Relaxed crystal structures

Ba2NBr (R-3m), relaxed in HSE06:
{"group": "R-3m", "cell": {"a": 4.136, "c": 23.708}, "sites": [["Ba", "6c", 0, 0, 0.2721], ["N", "3a", 0, 0, 0], ["Br", "3b", 0, 0, 0.5]]}

Sr2NBr (R-3m), relaxed in HSE06:
{"group": "R-3m", "cell": {"a": 3.926, "c": 22.024}, "sites": [["Sr", "6c", 0, 0, 0.2732], ["N", "3a", 0, 0, 0], ["Br", "3b", 0, 0, 0.5]]}

HfNBr (Pmmn), relaxed in HSE06:
{"group": "Pmmn", "origin": 2, "cell": {"a": 4.11, "b": 3.57, "c": 9.553}, "sites": [["Hf", "2b", 0.25, 0.75, 0.0902], ["N", "2a", 0.25, 0.25, 0.9689], ["Br", "2a", 0.25, 0.25, 0.308]]}

HfNBr (R-3m), relaxed in HSE06:
{"group": "R-3m", "cell": {"a": 3.615, "c": 32.261}, "sites": [["Hf", "6c", 0, 0, 0.1268], ["N", "6c", 0, 0, 0.1933], ["Br", "6c", 0, 0, 0.3988]]}

Zn2NBr (I-42d), relaxed in HSE06:
{"group": "I-42d", "cell": {"a": 5.47, "c": 9.598}, "sites": [["Zn", "8d", 0.1059, 0.25, 0.125], ["N", "4a", 0, 0, 0], ["Br", "4b", 0, 0, 0.5]]}

La3N2Br3 (C2/m), relaxed in HSE06:
{"group": "C2/m", "cell": {"a": 13.902, "b": 4.112, "c": 10.381, "beta": 129.8}, "sites": [["La", "2a", 0, 0, 0], ["La", "4i", 0.3637, 0, 0.1789], ["N", "4i", 0.8509, 0, 0.0432], ["Br", "4i", 0.6406, 0, 0.2754], ["Br", "2c", 0, 0, 0.5]]}

Y3N2Br3 (C2/m), relaxed in HSE06:
{"group": "C2/m", "cell": {"a": 13.515, "b": 3.867, "c": 9.86, "beta": 131.16}, "sites": [["Y", "2a", 0, 0, 0], ["Y", "4i", 0.3663, 0, 0.1692], ["N", "4i", 0.8507, 0, 0.0351], ["Br", "4i", 0.6384, 0, 0.2812], ["Br", "2c", 0, 0, 0.5]]}

GeNBr (Pca21), relaxed in HSE06:
{"group": "Pca2_1", "cell": {"a": 5.811, "b": 9.101, "c": 5.159}, "sites": [["Ge", "4a", 0.4049, 0.922, 0.2815], ["N", "4a", 0.3718, 0.9648, 0.6259], ["Br", "4a", 0.4949, 0.6808, 0.2153]]}

Zn2NBr (Ima2), relaxed in HSE06:
{"group": "Ima2", "cell": {"a": 6.157, "b": 8.006, "c": 5.998}, "sites": [["Zn", "4a", 0, 0, 0], ["Zn", "4b", 0.25, 0.1789, 0.3677], ["N", "4b", 0.25, 0.1272, 0.0535], ["Br", "4b", 0.25, 0.8864, 0.5519]]}

ZrNBr (Pmmn), relaxed in HSE06:
{"group": "Pmmn", "origin": 2, "cell": {"a": 4.102, "b": 3.606, "c": 9.716}, "sites": [["Zr", "2b", 0.25, 0.75, 0.0904], ["N", "2a", 0.25, 0.25, 0.9722], ["Br", "2a", 0.25, 0.25, 0.3056]]}

TaNBr2 (P21/m), relaxed in HSE06:
{"group": "P2_1/m", "cell": {"a": 8.202, "b": 4.033, "c": 8.425, "beta": 94.27}, "sites": [["Ta", "2e", 0.0303, 0.25, 0.3736], ["N", "2e", 0.9861, 0.25, 0.5967], ["Br", "2e", 0.3153, 0.25, 0.3134], ["Br", "2e", 0.811, 0.25, 0.1606]]}
